Relaxed crystal structures

ScCrTeO6 (P321), relaxed in r2SCAN+U:
{"group": "P321", "cell": {"a": 8.626, "c": 4.675}, "sites": [["Sc", "3e", 0.3641, 0, 0], ["Cr", "3f", 0.6949, 0, 0.5], ["Te", "1a", 0, 0, 0], ["Te", "2d", "1/3", "2/3", 0.5028], ["O", "6g", 0.1155, 0.9008, 0.7728], ["O", "6g", 0.4144, 0.5347, 0.729], ["O", "6g", 0.2268, 0.7763, 0.2804]]}

Y2FeCrO6 (P21/c), relaxed in r2SCANh:
{"group": "P2_1/c", "cell": {"a": 5.251, "b": 5.55, "c": 9.199, "beta": 124.74}, "sites": [["Y", "4e", 0.268, 0.068, 0.7499], ["Fe", "2a", 0, 0, 0], ["Cr", "2d", 0.5, 0, 0.5], ["O", "4e", 0.1432, 0.0381, 0.2522], ["O", "4e", 0.2509, 0.6951, 0.0556], ["O", "4e", 0.3659, 0.1993, 0.0563]]}

SrCaCrNbO6 (Pc), relaxed in r2SCAN+U:
{"group": "Pc", "cell": {"a": 5.507, "b": 5.541, "c": 9.541, "beta": 125.2}, "sites": [["Sr", "2a", 0, 0.2304, 0], ["Ca", "2a", 0.4867, 0.2882, 0.4982], ["Cr", "2a", 0.2462, 0.2488, 0.7494], ["Nb", "2a", 0.7468, 0.2478, 0.2501], ["O", "2a", 0.0707, 0.0372, 0.2872], ["O", "2a", 0.4427, 0.4747, 0.2212], ["O", "2a", 0.4969, 0.0365, 0.7115], ["O", "2a", 0.55, 0.2669, -0.0001], ["O", "2a", 0.9211, 0.2405, 0.4994], ["O", "2a", 1.0024, 0.4755, 0.7801]]}

Ca2CrTaO6 (P21/c), relaxed in r2SCAN+U:
{"group": "P2_1/c", "cell": {"a": 5.406, "b": 5.517, "c": 9.393, "beta": 124.93}, "sites": [["Ca", "4e", 0.2383, 0.0454, 0.7486], ["Cr", "2a", 0, 0, 0], ["Ta", "2d", 0.5, 0, 0.5], ["O", "4e", 0.1639, 0.2067, 0.4574], ["O", "4e", 0.2495, 0.7088, 0.455], ["O", "4e", 0.3343, 0.0235, 0.2503]]}

Li3FeCr2O6 (C2/m), relaxed in r2SCAN+U:
{"group": "C2/m", "cell": {"a": 12.746, "b": 2.931, "c": 5.864, "beta": 103.91}, "sites": [["Li", "2a", 0, 0, 0], ["Li", "4i", 0.3323, 0, 0.6669], ["Fe", "2c", 0, 0, 0.5], ["Cr", "4i", 0.3329, 0, 0.1647], ["O", "4i", 0.1641, 0, 0.6013], ["O", "4i", 0.1717, 0, 0.069], ["O", "4i", 0.4945, 0, 0.258]]}

Li3FeCr2O6 (C2/m), relaxed in r2SCAN+U:
{"group": "C2/m", "cell": {"a": 5.063, "b": 8.772, "c": 5.081, "beta": 109.37}, "sites": [["Fe", "2b", 0, 0.5, 0], ["Cr", "4g", 0, 0.1666, 0], ["Li", "2c", 0, 0, 0.5], ["Li", "4h", 0, 0.6688, 0.5], ["O", "4i", 0.2365, 0, 0.2278], ["O", "8j", 0.2451, 0.3304, 0.2271]]}
